Relaxed crystal structures

MnRh3Sb4 (P63/mmc), relaxed in r2SCAN+rVV10:
{"group": "P6_3/mmc", "cell": {"a": 4.07, "c": 22.058}, "sites": [["Mn", "2b", 0, 0, 0.25], ["Rh", "2a", 0, 0, 0], ["Rh", "4e", 0, 0, 0.1257], ["Sb", "4f", "1/3", "2/3", 0.0612], ["Sb", "4f", "1/3", "2/3", 0.6791]]}

MnRh3Sb4 (Pm), relaxed in r2SCAN+rVV10:
{"group": "Pm", "cell": {"a": 5.543, "b": 4.032, "c": 6.923, "beta": 90.19}, "sites": [["Mn", "1a", 0.005, 0, 0.2], ["Rh", "1b", 0.4953, 0.5, 0.6989], ["Rh", "1b", 0.9962, 0.5, 0.7316], ["Rh", "1a", 0.5054, 0, 0.2196], ["Sb", "1a", 0.2387, 0, 0.5511], ["Sb", "1b", 0.2803, 0.5, 0.0419], ["Sb", "1b", 0.7602, 0.5, 0.3831], ["Sb", "1a", 0.7293, 0, 0.8714]]}

RhSb (Pnma), no spin, relaxed in r2SCAN+rVV10:
{"group": "Pnma", "cell": {"a": 5.598, "b": 3.972, "c": 6.78}, "sites": [["Rh", "4c", 0.0062, 0.25, 0.2291], ["Sb", "4c", 0.2236, 0.25, 0.5852]]}

RhSb (Pnma), no spin, relaxed in r2SCAN+rVV10:
{"group": "Pnma", "cell": {"a": 5.976, "b": 3.874, "c": 6.359}, "sites": [["Rh", "4c", 0.006, 0.25, 0.1949], ["Sb", "4c", 0.1967, 0.25, 0.5909]]}

MnRh3Sb4 (Pmna), relaxed in r2SCAN+rVV10:
{"group": "Pmna", "cell": {"a": 7.912, "b": 7.034, "c": 5.567}, "sites": [["Mn", "2a", 0, 0, 0], ["Rh", "2b", 0.5, 0, 0], ["Rh", "4f", 0.2195, 0.5, 0], ["Sb", "4g", 0.25, 0.1752, 0.25], ["Sb", "4h", 0, 0.34, 0.7046]]}

MnRh3Sb4 (P21), relaxed in r2SCAN+rVV10:
{"group": "P2_1", "cell": {"a": 8.036, "b": 6.935, "c": 5.548, "beta": 90.15}, "sites": [["Mn", "2a", 0.8601, 0.2, 0.7537], ["Rh", "2a", 0.3933, 0.2092, 0.7517], ["Rh", "2a", 0.8821, 0.2172, 0.253], ["Rh", "2a", 0.3607, 0.2338, 0.2525], ["Sb", "2a", 0.8686, 0.5513, 1.0071], ["Sb", "2a", 0.3841, 0.5483, 0.9622], ["Sb", "2a", 0.8758, 0.8727, 0.4692], ["Sb", "2a", 0.3772, 0.8871, 0.5086]]}

MnRh3Sb4 (C2/m), relaxed in r2SCAN+rVV10:
{"group": "C2/m", "cell": {"a": 12.963, "b": 4.036, "c": 7.047, "beta": 122.4}, "sites": [["Mn", "2a", 0, 0, 0], ["Rh", "2d", 0, 0.5, 0.5], ["Rh", "4i", 0.2382, 0, 0.2347], ["Sb", "4i", 0.1324, 0, 0.478], ["Sb", "4i", 0.3709, 0, 0.0504]]}

MnRh3Sb4 (P2/m), relaxed in r2SCAN+rVV10:
{"group": "P2/m", "cell": {"a": 6.956, "b": 4.034, "c": 5.529, "beta": 90.1}, "sites": [["Mn", "1a", 0, 0, 0], ["Rh", "1e", 0.5, 0.5, 0], ["Rh", "1c", 0, 0, 0.5], ["Rh", "1h", 0.5, 0.5, 0.5], ["Sb", "2m", 0.3396, 0, 0.2554], ["Sb", "2n", 0.8292, 0.5, 0.2608]]}

MnRh3Sb4 (P21/c), relaxed in r2SCAN+rVV10:
{"group": "P2_1/c", "cell": {"a": 6.812, "b": 7.004, "c": 6.804, "beta": 107.36}, "sites": [["Mn", "2a", 0, 0, 0], ["Rh", "2d", 0.5, 0, 0.5], ["Rh", "4e", 0.7579, 0.0026, 0.2372], ["Sb", "4e", 0.8703, 0.3376, 0.1139], ["Sb", "4e", 0.385, 0.3278, 0.6306]]}

MnRh3Sb4 (C2/c), relaxed in r2SCAN+rVV10:
{"group": "C2/c", "cell": {"a": 10.964, "b": 8.117, "c": 6.993, "beta": 90.2}, "sites": [["Mn", "4e", 0, 0.1282, 0.25], ["Rh", "4e", 0, 0.62, 0.25], ["Rh", "8f", 0.2379, 0.1237, 0.2509], ["Sb", "8f", 0.1294, 0.8641, 0.0905], ["Sb", "8f", 0.1314, 0.3839, 0.0771]]}

MnRh3Sb4 (P-31m), relaxed in r2SCAN+rVV10:
{"group": "P-31m", "cell": {"a": 7.006, "c": 10.971}, "sites": [["Mn", "2c", "1/3", "2/3", 0], ["Mn", "1b", 0, 0, 0.5], ["Rh", "1a", 0, 0, 0], ["Rh", "2d", "1/3", "2/3", 0.5], ["Rh", "2e", 0, 0, 0.2644], ["Rh", "4h", "1/3", "2/3", 0.2413], ["Sb", "6k", 0.3214, 0, 0.1321], ["Sb", "6k", 0.655, 0, 0.3716]]}

MnRh3Sb4 (Aem2), relaxed in r2SCAN+rVV10:
{"group": "Aem2", "cell": {"a": 5.581, "b": 7.884, "c": 13.973}, "sites": [["Mn", "4c", 0.2412, 0.25, 0], ["Rh", "4c", 0.2552, 0.25, 0.4909], ["Rh", "8d", 0.2497, 0.0236, 0.2438], ["Sb", "4a", 0, 0, 0.4075], ["Sb", "4b", 0.5, 0, 0.0807], ["Sb", "4c", 0.0406, 0.25, 0.6635], ["Sb", "4c", 0.471, 0.25, 0.8288]]}

MnRh3Sb4 (Pm), relaxed in r2SCAN+rVV10:
{"group": "Pm", "cell": {"a": 5.428, "b": 4.105, "c": 7.104, "beta": 93.08}, "sites": [["Rh", "1a", 0.98, 0, 0.27], ["Rh", "1b", 0.5203, 0.5, 0.7304], ["Rh", "1a", 0.2325, 0, 0.9249], ["Mn", "1b", 0.0083, 0.5, 0.7471], ["Sb", "1a", 0.2896, 0, 0.5631], ["Sb", "1b", 0.2621, 0.5, 0.1517], ["Sb", "1b", 0.7189, 0.5, 0.3888], ["Sb", "1a", 0.7309, 0, 0.9356]]}

MnRh3Sb4 (Pmc21), relaxed in r2SCAN+rVV10:
{"group": "Pmc2_1", "cell": {"a": 3.954, "b": 14.352, "c": 5.546}, "sites": [["Mn", "2b", 0.5, 0.0004, 0], ["Rh", "2a", 0, 0.0906, 0.2534], ["Rh", "2a", 0, 0.2603, 0.9666], ["Rh", "2b", 0.5, 0.5188, -0.0547], ["Sb", "2a", 0, 0.0988, 0.743], ["Sb", "2b", 0.5, 0.2111, 0.2696], ["Sb", "2b", 0.5, 0.3318, 0.7085], ["Sb", "2a", 0, 0.4251, 0.1638]]}

MnRh3Sb4 (P21/m), relaxed in r2SCAN+rVV10:
{"group": "P2_1/m", "cell": {"a": 5.43, "b": 8.305, "c": 7.044, "beta": 93.15}, "sites": [["Mn", "2a", 0, 0, 0], ["Rh", "2b", 0.5, 0, 0], ["Rh", "2e", 0.9946, 0.25, 0.5182], ["Rh", "2e", 0.2294, 0.25, 0.1672], ["Sb", "2e", 0.3045, 0.25, 0.8053], ["Sb", "2e", 0.7335, 0.25, 0.184], ["Sb", "4f", 0.2711, 0.9932, 0.3777]]}

MnRh3Sb4 (Pm), relaxed in r2SCAN+rVV10:
{"group": "Pm", "cell": {"a": 5.404, "b": 4.03, "c": 7.306, "beta": 90.39}, "sites": [["Rh", "1a", 0.98, 0, 0.27], ["Mn", "1b", 0.4831, 0.5, 0.7559], ["Rh", "1a", 0.2741, 0, 0.9462], ["Rh", "1b", -0.0213, 0.5, 0.7589], ["Sb", "1a", 0.205, 0, 0.5851], ["Sb", "1b", 0.2827, 0.5, 0.1719], ["Sb", "1b", 0.7286, 0.5, 0.4179], ["Sb", "1a", 0.7655, 0, 0.947]]}

MnRh3Sb4 (Pmc21), relaxed in r2SCAN+rVV10:
{"group": "Pmc2_1", "cell": {"a": 4.069, "b": 5.439, "c": 14.333}, "sites": [["Rh", "2a", 0, 0.7568, 0.135], ["Rh", "2b", 0.5, 0.2586, 0.3609], ["Rh", "2a", 0, 0.9585, 0.4626], ["Mn", "2b", 0.5, 0.743, 0.3773], ["Sb", "2a", 0, 0.035, 0.2824], ["Sb", "2b", 0.5, 0.0466, 0.0772], ["Sb", "2b", 0.5, 0.485, 0.1945], ["Sb", "2a", 0, 0.4565, 0.4676]]}

MnRh3Sb4 (P2/m), relaxed in r2SCAN+rVV10:
{"group": "P2/m", "cell": {"a": 5.443, "b": 4.072, "c": 14.313, "beta": 90.9}, "sites": [["Rh", "1a", 0, 0, 0], ["Rh", "1g", 0.5, 0, 0.5], ["Rh", "2n", 0.5044, 0.5, 0.2261], ["Rh", "2m", 0.2075, 0, 0.3307], ["Mn", "2n", 0.9911, 0.5, 0.2441], ["Sb", "2m", 0.2737, 0, 0.149], ["Sb", "2n", 0.7241, 0.5, 0.0627], ["Sb", "2m", 0.7066, 0, 0.3312], ["Sb", "2n", 0.2173, 0.5, 0.4472]]}

MnRh3Sb4 (Pbam), relaxed in r2SCAN+rVV10:
{"group": "Pbam", "cell": {"a": 5.55, "b": 13.968, "c": 4.039}, "sites": [["Mn", "2a", 0, 0, 0], ["Rh", "2c", 0, 0.5, 0], ["Rh", "4h", 0.0132, 0.234, 0.5], ["Sb", "4g", 0.2141, 0.6726, 0], ["Sb", "4h", 0.2195, 0.4118, 0.5]]}

MgRh3Sb4 (P-3m1), no spin, relaxed in r2SCAN+rVV10:
{"group": "P-3m1", "cell": {"a": 4.069, "c": 11.34}, "sites": [["Mg", "1a", 0, 0, 0], ["Rh", "1b", 0, 0, 0.5], ["Rh", "2c", 0, 0, 0.2565], ["Sb", "2d", "1/3", "2/3", 0.1522], ["Sb", "2d", "1/3", "2/3", 0.6193]]}

MgRh3Sb4 (P63/mmc), no spin, relaxed in r2SCAN+rVV10:
{"group": "P6_3/mmc", "cell": {"a": 4.152, "c": 21.981}, "sites": [["Mg", "2b", 0, 0, 0.25], ["Rh", "2a", 0, 0, 0], ["Rh", "4e", 0, 0, 0.1256], ["Sb", "4f", "1/3", "2/3", 0.0595], ["Sb", "4f", "1/3", "2/3", 0.6726]]}
